Relaxed structures from a DFT study of the aqueous cleavage of the Si-P bond of SiH2(OH)-PH2 (a cluster model of phosphorus-doped silicon) by HF2⁻; 3 further explicit waters

They can include metastable forms and fragments. Learned potentials proposed many of the starting structures.

The reactants' complex (2 F, 12 H, 4 O, 1 P and 1 Si atoms, charge -1, singlet), relaxed in B3LYP-D4 in a continuum of water:
20
pbc="F F F"
O -0.35 0.667 0.485
Si -0.645 2.266 0.798
P 0.383 3.712 -0.604
F 1.043 -3.05 0.405
F -0.031 -2.906 -1.611
O -0.728 -1.695 2.026
O 2.232 -0.565 0.466
O -1.002 -0.427 -1.824
H -0.629 0.28 -0.401
H -0.149 2.509 2.172
H -2.101 2.552 0.73
H -0.063 3.055 -1.785
H 1.64 3.049 -0.556
H -0.106 -2.252 1.511
H -0.655 -0.821 1.593
H 0.492 -2.993 -0.64
H 1.905 -1.489 0.455
H 1.408 -0.039 0.498
H -0.681 -1.361 -1.777
H -1.962 -0.492 -1.939

The products' complex (2 F, 12 H, 4 O, 1 P and 1 Si atoms, charge -1, singlet), relaxed in B3LYP-D4 in a continuum of water:
20
pbc="F F F"
O -0.976 1.36 0.194
Si -1.925 0.619 1.382
P 0.157 -0.226 -2.637
F -1.966 -0.902 0.425
F -1.893 2.073 2.32
O 2.482 -0.69 0.117
O 1.61 1.881 0.912
O 0.27 -2.399 0.419
H -0.8 0.812 -0.595
H -1.239 -0.129 2.466
H -3.403 0.684 1.263
H -0.431 -0.242 -3.929
H 0.425 -1.618 -2.594
H 0.66 1.791 0.653
H 2.192 0.208 0.391
H 1.691 -1.26 0.237
H 1.96 2.584 0.345
H 1.45 0.148 -3.084
H -0.563 -1.873 0.424
H 0.3 -2.821 1.291

An intermediate (2 F, 12 H, 4 O, 1 P and 1 Si atoms, charge -1, singlet), relaxed in B3LYP-D4 in a continuum of water:
20
pbc="F F F"
O 0.639 0.342 -0.466
Si -0.335 -0.432 -1.862
P -1.127 1.611 -2.527
F -1.175 -1.207 -3.204
F 2.429 1.834 -0.944
O -0.114 -1.021 3.077
O 1.687 -1.628 1.097
O -0.922 1.193 1.657
H 1.625 1.181 -0.733
H -1.078 -1.267 -0.878
H 0.97 -0.881 -2.412
H -2.471 1.232 -2.787
H -1.389 2.164 -1.247
H 1.387 -0.908 0.482
H -0.761 -1.741 3.122
H -0.736 0.399 2.218
H 2.601 -1.402 1.325
H 0.558 -1.319 2.413
H 0.071 0.726 0.246
H -1.86 1.125 1.424
